Relaxed structures: Cccm SrGa2Te4(010) on P63/mmc InSe(0001)

1 cell of SrGa2Te4(010) on 6 of InSe(0001), with [100] along [1-100]; the film is strained by +3.7% and +3.1% in the plane and −1.8% along its normal. The learned potential PET-MAD placed the film on the substrate, for up to three pairs of terminations. DFT then relaxed up to 6 Å on each side of the interface, with the rest of the substrate held and the rest of the film rigid, and the same atoms of each slab alone.

The interface (16 Ga, 36 In, 36 Se, 8 Sr and 32 Te atoms), relaxed in r2SCAN+rVV10:
128
Lattice="0 6.9726 0 -12.0769 0 0 0 0 60.48" pbc="T T F"
Se -12.07 2.33 7.042
Se -8.045 2.33 7.042
Se -4.019 2.33 7.042
Se -10.058 5.816 7.042
Se -6.032 5.816 7.042
Se -2.006 5.816 7.042
In -10.058 1.17 8.311
In -6.033 1.17 8.311
In -2.007 1.17 8.311
In -12.071 4.656 8.311
In -8.045 4.656 8.311
In -4.02 4.656 8.311
In -10.064 1.162 11.109
In -6.038 1.162 11.109
In -2.013 1.162 11.109
In -8.051 4.648 11.109
In -4.026 4.648 11.109
In 0 4.648 11.109
Se -8.051 2.324 12.376
Se -4.026 2.324 12.376
Se 0 2.324 12.376
Se -10.064 5.81 12.376
Se -6.038 5.81 12.376
Se -2.013 5.81 12.376
Se -10.064 1.162 15.506
Se -6.038 1.162 15.506
Se -2.013 1.162 15.506
Se -8.051 4.648 15.506
Se -4.026 4.648 15.506
Se 0 4.648 15.506
In -8.051 2.324 16.773
In -4.026 2.324 16.773
In 0 2.324 16.773
In -10.064 5.81 16.773
In -6.038 5.81 16.773
In -2.013 5.81 16.773
In -8.051 2.324 19.564
In -4.026 2.324 19.564
In 0 2.324 19.564
In -10.064 5.81 19.564
In -6.038 5.81 19.564
In -2.013 5.81 19.564
Se -10.064 1.162 20.832
Se -6.038 1.162 20.832
Se -2.013 1.162 20.832
Se -8.051 4.648 20.832
Se -4.026 4.648 20.832
Se 0 4.648 20.832
Se -8.051 2.324 23.961
Se -4.026 2.324 23.961
Se 0 2.324 23.961
Se -10.064 5.81 23.961
Se -6.038 5.81 23.961
Se -2.013 5.81 23.961
In -10.06 1.154 25.168
In -2.019 1.165 25.231
In -4.023 4.643 25.247
In -8.052 4.661 25.212
In -0.002 4.654 25.24
In -6.036 1.161 25.259
In -10.062 1.112 27.909
In -2.096 1.118 28.021
In -4.035 4.611 28.049
In -8.053 4.722 27.984
In -0.018 4.691 28.045
In -5.992 1.137 28.081
Se -12.053 2.278 29.181
Se -8.105 2.369 29.186
Se -10.065 5.832 29.325
Se -6.043 5.78 29.325
Se -2.035 5.808 29.328
Se -4.021 2.319 29.379
Sr -10.116 2.322 31.888
Te -7.143 0.757 32.258
Te -1.034 3.874 32.251
Te -3.122 0.479 34.085
Te -5.056 4.162 34.09
Ga -1.15 5.722 34.117
Ga -7.028 5.891 34.13
Te -11.192 0.479 34.276
Ga -1.17 2.22 34.346
Ga -7.005 2.418 34.35
Te -9.06 4.161 34.283
Te -7.087 0.545 36.22
Te -1.091 4.1 36.211
Sr -10.13 5.807 37.082
Sr -4.091 5.81 37.08
Te -1.062 0.46 37.963
Te -7.125 4.188 37.962
Ga -7.104 2.306 39.826
Ga -1.075 2.337 39.825
Te -9.145 0.588 39.946
Te -5.075 0.572 39.949
Te -11.115 4.062 39.949
Te -3.109 4.074 39.946
Ga -7.113 5.822 40.069
Ga -1.07 5.794 40.068
Te -1.085 0.704 41.93
Te -7.1 3.946 41.932
Sr -10.13 2.321 42.815
Sr -4.091 2.324 42.813
Te -7.125 0.702 43.695
Te -1.062 3.946 43.695
Ga -7.104 5.792 45.559
Ga -1.075 5.824 45.558
Te -11.115 0.575 45.682
Te -3.109 0.588 45.679
Te -9.145 4.075 45.679
Te -5.075 4.058 45.682
Ga -7.113 2.335 45.802
Ga -1.07 2.308 45.801
Te -7.1 0.46 47.665
Te -1.085 4.191 47.663
Sr -10.13 5.807 48.547
Sr -4.091 5.81 48.545
Te -1.035 0.606 49.427
Te -7.144 4.041 49.421
Te -5.175 0.388 51.309
Ga -7.233 2.167 51.299
Ga -0.942 2.476 51.304
Te -2.999 4.257 51.299
Te -9.171 0.416 51.515
Te -11.084 4.233 51.529
Ga -7.212 5.631 51.535
Ga -0.967 5.987 51.539
Te -1.125 0.865 53.438
Te -7.068 3.786 53.436
Sr -4.096 2.333 53.492

The strained slab of Cccm SrGa2Te4(010) alone (16 Ga, 8 Sr and 32 Te atoms), relaxed in r2SCAN+rVV10:
56
Lattice="0 6.9726 0 -12.0769 0 0 0 0 34.56" pbc="T T F"
Sr -10.138 2.336 6.533
Te -7.163 0.858 6.644
Te -1.036 3.811 6.647
Te -3.128 0.432 8.549
Te -5.068 4.236 8.546
Ga -1.167 5.655 8.542
Ga -7.027 5.987 8.54
Te -11.227 0.433 8.779
Ga -1.2 2.195 8.775
Ga -6.994 2.471 8.773
Te -9.042 4.235 8.778
Te -7.08 0.605 10.651
Te -1.115 4.062 10.652
Sr -10.139 5.816 11.547
Sr -4.1 5.82 11.545
Te -1.071 0.469 12.428
Te -7.134 4.197 12.427
Ga -7.113 2.315 14.291
Ga -1.085 2.347 14.291
Te -9.154 0.598 14.411
Te -5.084 0.581 14.414
Te -11.124 4.071 14.414
Te -3.118 4.084 14.412
Ga -7.122 5.831 14.534
Ga -1.079 5.804 14.534
Te -1.095 0.714 16.395
Te -7.109 3.955 16.398
Sr -10.139 2.33 17.28
Sr -4.1 2.333 17.278
Te -7.134 0.711 18.16
Te -1.071 3.955 18.16
Ga -7.113 5.802 20.024
Ga -1.085 5.833 20.023
Te -11.124 0.585 20.147
Te -3.118 0.597 20.144
Te -9.154 4.084 20.144
Te -5.084 4.067 20.147
Ga -7.122 2.345 20.267
Ga -1.079 2.317 20.266
Te -7.109 0.469 22.13
Te -1.095 4.2 22.128
Sr -10.139 5.816 23.012
Sr -4.1 5.82 23.011
Te -1.044 0.616 23.893
Te -7.153 4.05 23.886
Te -5.184 0.398 25.775
Ga -7.242 2.176 25.765
Ga -0.951 2.486 25.769
Te -3.008 4.266 25.765
Te -9.18 0.425 25.98
Te -11.094 4.243 25.994
Ga -7.221 5.64 26
Ga -0.976 5.997 26.004
Te -1.135 0.874 27.904
Te -7.077 3.796 27.901
Sr -4.105 2.343 27.957
